Relaxed point defects in Hf2Al4C5 (R-3m)

Each is one defect in a periodic cell, named by the atoms that it adds and removes. Nearby atoms may have rearranged, and its site needn't be the most stable one. Unless it was free, the lattice is the bulk crystal's, which may come from another functional.

One interstitial Cu atom (Al28C35CuHf14), relaxed in r2SCAN with the lattice free:
78
Lattice="-8.3196 -2.882 0 14.9752 -2.882 0 24.9587 -4.8033 13.6493" pbc="T T T"
Hf 9.983 -3.853 1.305
Hf 0.012 -3.843 1.305
Hf 3.338 -3.839 1.306
Hf 6.653 -3.838 1.305
Hf 13.314 -3.845 1.331
Hf 1.668 -0.972 1.306
Hf 4.986 -0.959 1.306
C 1.646 -4.794 2.691
C 4.993 -4.786 2.678
C 8.342 -4.793 2.691
C 11.634 -4.817 2.678
C 14.996 -4.814 2.678
C 3.331 -1.923 2.696
C 6.659 -1.947 2.691
Al 13.316 -5.868 3.568
Al 9.987 -5.773 3.611
Al 16.648 -5.762 3.611
Al 6.746 -5.714 3.568
Al 4.989 -2.881 3.611
Al 8.323 -2.884 3.613
Al 11.561 -2.835 3.568
Cu 13.314 -3.845 4.876
C 9.935 -5.784 5.556
C 13.317 -5.75 5.564
C 16.683 -5.802 5.556
C 19.981 -5.713 5.556
C 8.323 -2.884 5.558
C 11.662 -2.894 5.564
C 14.963 -2.889 5.564
Al 8.303 -4.801 5.907
Al 18.306 -4.805 5.913
Al 21.647 -4.791 5.907
Al 24.968 -4.824 5.907
Al 11.544 -4.869 6.005
Al 15.087 -4.865 6.005
Al 4.992 -4.681 6.005
Al 23.298 -5.766 7.747
Al 9.943 -5.78 7.805
Al 13.317 -5.759 7.791
Al 16.676 -5.796 7.805
Al 26.63 -5.772 7.791
Al 19.979 -5.722 7.805
Al 14.971 -2.885 7.791
C 19.968 -7.667 8.079
C 23.277 -7.681 8.075
C 11.634 -4.818 8.079
C 14.997 -4.814 8.079
C 18.306 -4.805 8.095
C 21.65 -4.791 8.075
C 24.967 -4.826 8.075
Al 19.969 -7.679 10.024
Al 23.288 -7.68 10.019
Al 26.619 -7.692 10.024
Al 14.986 -4.809 10.024
Al 18.306 -4.805 10.033
Al 21.645 -4.8 10.019
Al 24.961 -4.818 10.019
C 24.958 -8.646 10.915
C 28.292 -8.647 10.909
C 16.642 -5.771 10.915
C 19.974 -5.764 10.915
C 23.298 -5.766 10.922
C 26.625 -5.768 10.909
C 29.952 -5.764 10.909
Hf 29.955 -9.611 12.302
Hf 18.303 -6.729 12.301
Hf 21.635 -6.724 12.302
Hf 24.959 -6.727 12.302
Hf 28.29 -6.727 12.296
Hf 31.617 -6.723 12.301
Hf 34.948 -6.728 12.301
C 19.968 -7.69 13.622
C 23.296 -7.688 13.632
C 26.629 -7.687 13.622
C 29.952 -7.685 13.622
C 33.281 -7.687 13.624
C 36.609 -7.685 13.632
C 24.963 -4.806 13.632
